Relaxed structures: Fm-3m CoSi2(110) on P21/c Pd7Se2(001)

3 cells of CoSi2(110) on 2 of Pd7Se2(001), with [001] along [010]; the film is strained by +1.1% and −1.1% in the plane and +0.0% along its normal. The learned potential PET-MAD placed the film on the substrate, for up to three pairs of terminations. DFT then relaxed up to 6 Å on each side of the interface, with the rest of the substrate held and the rest of the film rigid, and the same atoms of each slab alone.

The interface (21 Co, 42 Pd, 12 Se and 42 Si atoms), relaxed in r2SCAN+rVV10:
117
Lattice="5.3641 0 0 0 11.1351 0 0 0 40.32" pbc="T T F"
Se 4.343 0.734 7.136
Se 4.343 6.302 7.136
Pd 0.04 2.848 7.853
Pd 0.04 8.415 7.853
Pd 2.725 2.048 8.332
Pd 2.725 7.616 8.332
Pd 0.826 0.006 8.514
Pd 0.826 5.574 8.514
Pd 3.553 4.781 8.998
Pd 3.553 10.348 8.998
Se 1.523 3.588 9.824
Se 1.523 9.156 9.824
Pd 4.818 1.934 10.286
Pd 4.818 7.502 10.286
Pd 2.137 0.941 10.782
Pd 2.137 6.509 10.782
Pd 5.297 4.821 11.289
Pd 5.297 10.389 11.289
Pd 2.966 3.422 11.884
Pd 2.966 8.99 11.884
Se 3.905 0.992 12.473
Se 3.905 6.56 12.473
Pd 0.531 2.441 12.733
Pd 0.531 8.008 12.733
Pd 1.84 5.489 13.285
Pd 1.84 11.057 13.285
Pd 4.522 4.734 14.086
Pd 4.522 10.302 14.086
Pd 3.213 2.215 14.637
Pd 3.213 7.783 14.637
Se 1.223 3.664 14.897
Se 1.223 9.232 14.897
Pd 0.448 1.32 15.379
Pd 0.362 6.916 15.404
Pd 2.648 10.814 16.045
Pd 2.604 5.282 16.059
Pd 4.871 3.67 16.609
Pd 4.83 9.184 16.99
Se 4.635 0.481 17.335
Se 3.94 6.847 17.282
Pd 2.78 2.065 17.378
Pd 2.084 8.457 17.427
Pd 0.72 6.152 18.126
Se 1.318 3.76 18.333
Pd 1.32 11.119 18.634
Pd 3.585 4.622 18.751
Pd 5.076 2.252 19.47
Pd 3.94 10.88 19.711
Se 1.904 9.06 19.893
Pd 2.6 6.673 20.015
Pd 2.477 2.357 20.087
Pd 5 8.081 20.147
Pd 0.324 4.8 20.572
Pd 0.55 0.755 21.669
Si 4.582 2.873 21.784
Co 3.181 4.63 21.808
Si 4.536 9.901 21.858
Si 4.563 6.426 21.975
Co 3.125 8.158 22.009
Co 3.3 0.837 22.089
Si 1.705 6.302 22.121
Si 2.074 10.107 22.215
Si 2.026 2.747 22.266
Co 0.457 2.663 23.814
Si 4.431 4.543 23.837
Co 0.477 10.158 23.781
Si 1.817 4.57 23.895
Co 0.433 6.413 23.915
Si 1.805 8.239 23.895
Si 4.451 8.262 23.89
Si 4.448 0.839 24.013
Si 1.899 0.851 23.963
Co 3.122 4.536 25.736
Si 4.498 10.115 25.74
Co 3.127 0.837 25.825
Si 1.765 2.69 25.776
Si 4.489 2.7 25.75
Si 1.782 6.411 25.788
Si 4.46 6.405 25.777
Co 3.124 8.28 25.757
Si 1.765 10.119 25.755
Si 1.791 0.838 27.642
Si 4.456 0.837 27.641
Co 0.442 2.694 27.641
Si 4.456 4.549 27.641
Si 1.791 4.55 27.642
Co 0.442 6.406 27.641
Si 1.791 8.262 27.642
Si 4.456 8.261 27.641
Co 0.442 10.117 27.641
Co 3.123 0.834 29.523
Si 1.774 2.691 29.493
Si 4.474 2.692 29.491
Co 3.123 4.545 29.523
Si 1.774 6.403 29.493
Si 4.474 6.404 29.491
Co 3.123 8.257 29.523
Si 1.774 10.115 29.493
Si 4.474 10.115 29.491
Si 1.799 0.836 31.387
Si 4.444 0.836 31.39
Co 0.438 2.69 31.369
Si 1.799 4.548 31.387
Si 4.444 4.548 31.39
Co 0.438 6.402 31.369
Si 1.799 8.26 31.387
Si 4.444 8.26 31.39
Co 0.438 10.114 31.369
Co 3.117 0.838 33.237
Si 1.824 2.693 33.165
Si 4.411 2.695 33.162
Co 3.117 4.549 33.237
Si 1.824 6.405 33.165
Si 4.411 6.407 33.162
Co 3.117 8.261 33.237
Si 1.824 10.117 33.165
Si 4.411 10.118 33.162

The strained slab of Fm-3m CoSi2(110) alone (21 Co and 42 Si atoms), relaxed in r2SCAN+rVV10:
63
Lattice="5.3641 0 0 0 11.1351 0 0 0 25.6" pbc="T T F"
Co 3.112 0.861 7.146
Co 3.112 4.572 7.146
Co 3.112 8.284 7.146
Si 1.784 2.717 7.258
Si 4.441 2.717 7.258
Si 1.784 6.428 7.258
Si 4.44 6.428 7.258
Si 1.784 10.14 7.258
Si 4.441 10.14 7.258
Si 1.79 0.861 9.04
Si 4.434 0.861 9.04
Si 1.79 4.572 9.04
Si 4.434 4.572 9.04
Si 1.79 8.284 9.04
Si 4.435 8.284 9.04
Co 0.43 2.717 9.06
Co 0.43 6.428 9.06
Co 0.43 10.14 9.06
Co 3.113 0.861 10.919
Si 1.764 2.717 10.933
Si 4.461 2.717 10.934
Co 3.113 4.573 10.919
Si 1.764 6.429 10.933
Si 4.462 6.428 10.933
Co 3.113 8.284 10.919
Si 1.764 10.14 10.933
Si 4.462 10.14 10.934
Si 1.78 0.861 12.801
Si 4.445 0.86 12.8
Co 0.431 2.717 12.8
Si 1.78 4.573 12.801
Si 4.445 4.572 12.8
Co 0.431 6.428 12.8
Si 1.78 8.284 12.801
Si 4.445 8.284 12.8
Co 0.431 10.14 12.8
Co 3.112 0.856 14.682
Si 1.763 2.714 14.652
Si 4.463 2.715 14.651
Co 3.112 4.568 14.682
Si 1.763 6.426 14.652
Si 4.463 6.426 14.651
Co 3.112 8.28 14.682
Si 1.763 10.138 14.652
Si 4.463 10.138 14.651
Si 1.788 0.859 16.546
Si 4.433 0.859 16.55
Co 0.427 2.713 16.529
Si 1.788 4.571 16.546
Si 4.433 4.571 16.55
Co 0.427 6.425 16.529
Si 1.788 8.282 16.546
Si 4.433 8.282 16.55
Co 0.427 10.136 16.529
Si 1.813 2.716 18.325
Si 4.4 2.718 18.321
Si 1.813 6.428 18.325
Si 4.4 6.429 18.321
Si 1.813 10.14 18.325
Si 4.4 10.141 18.321
Co 3.106 0.86 18.396
Co 3.106 4.572 18.396
Co 3.106 8.284 18.396

The interface (21 Co, 42 Pd, 12 Se and 42 Si atoms), relaxed in r2SCAN+rVV10:
117
Lattice="5.3641 0 0 0 11.1351 0 0 0 40.32" pbc="T T F"
Se 4.438 0.881 7.213
Se 4.438 6.449 7.213
Pd 2.882 4.628 7.436
Pd 2.882 10.195 7.436
Pd 5.252 3.014 8.166
Pd 5.252 8.582 8.166
Pd 2.645 1.944 8.519
Pd 2.645 7.511 8.519
Pd 0.594 0.015 8.9
Pd 0.594 5.582 8.9
Pd 3.463 4.618 9.944
Pd 3.463 10.185 9.944
Se 1.393 3.397 10.153
Se 1.393 8.965 10.153
Pd 4.702 1.877 10.608
Pd 4.702 7.444 10.608
Pd 2.043 1.083 11.136
Pd 2.043 6.651 11.136
Pd 0.065 4.825 11.729
Pd 0.065 10.393 11.729
Pd 3.115 3.37 12.417
Pd 3.115 8.938 12.417
Se 3.905 0.992 12.866
Se 3.905 6.56 12.866
Pd 0.531 2.441 13.126
Pd 0.531 8.008 13.126
Pd 1.84 5.489 13.678
Pd 1.84 11.057 13.678
Pd 4.522 4.734 14.479
Pd 4.522 10.302 14.479
Pd 3.213 2.215 15.03
Pd 3.213 7.783 15.03
Se 1.244 3.684 15.258
Se 1.194 9.22 15.263
Pd 0.463 1.286 15.716
Pd 0.445 6.862 15.706
Pd 2.663 10.788 16.417
Pd 2.703 5.217 16.51
Pd 4.974 3.645 17.114
Pd 4.901 9.29 17.228
Se 4.183 1.129 17.497
Se 4.068 6.954 17.485
Pd 2.283 2.69 17.734
Pd 2.103 8.374 17.759
Pd 0.728 5.859 18.298
Pd 0.934 0.292 18.415
Pd 4.666 2.375 19.623
Se 1.403 3.989 19.638
Pd 3.783 4.947 19.742
Pd 3.732 10.572 19.654
Pd 4.824 7.86 19.821
Se 1.362 9.599 19.907
Pd 2.247 7.122 20.238
Pd 2.202 1.642 20.49
Co 5.291 5.936 21.813
Co 5.315 9.562 21.83
Si 3.9 0.382 21.868
Si 3.993 4.018 21.922
Co 5.308 2.17 22.027
Si 3.858 7.73 21.986
Si 1.163 0.33 22.131
Si 1.182 4.022 22.104
Si 1.19 7.714 22.185
Co 2.626 0.295 23.811
Si 3.973 2.17 23.845
Co 2.642 4.06 23.752
Si 1.252 5.885 23.834
Si 4.004 5.902 23.785
Co 2.62 7.758 23.849
Si 1.247 9.608 23.831
Si 3.995 9.611 23.776
Si 1.276 2.179 23.887
Si 1.292 0.331 25.71
Si 3.961 0.331 25.696
Co 5.306 2.195 25.718
Si 1.308 4.043 25.69
Si 3.949 4.043 25.683
Co 5.304 5.89 25.68
Si 1.284 7.754 25.723
Si 3.964 7.754 25.705
Co 5.303 9.612 25.682
Co 2.625 0.331 27.571
Si 1.275 2.186 27.571
Si 3.974 2.187 27.571
Co 2.625 4.042 27.571
Si 1.275 5.897 27.571
Si 3.974 5.898 27.571
Co 2.625 7.754 27.571
Si 1.275 9.609 27.571
Si 3.974 9.61 27.571
Si 1.293 0.329 29.421
Si 3.957 0.328 29.422
Si 1.293 4.04 29.421
Si 3.957 4.04 29.422
Si 1.293 7.752 29.421
Si 3.957 7.752 29.422
Co 5.306 2.182 29.453
Co 5.306 5.894 29.453
Co 5.306 9.605 29.453
Co 2.621 0.327 31.299
Si 1.263 2.184 31.32
Si 3.982 2.184 31.316
Co 2.621 4.038 31.299
Si 1.263 5.896 31.32
Si 3.982 5.896 31.316
Co 2.621 7.75 31.299
Si 1.263 9.608 31.32
Si 3.982 9.608 31.316
Si 1.23 0.332 33.092
Si 4.007 0.33 33.095
Si 1.23 4.043 33.092
Si 4.007 4.042 33.095
Si 1.23 7.755 33.092
Si 4.007 7.753 33.095
Co 5.3 2.186 33.167
Co 5.3 5.898 33.167
Co 5.3 9.609 33.167
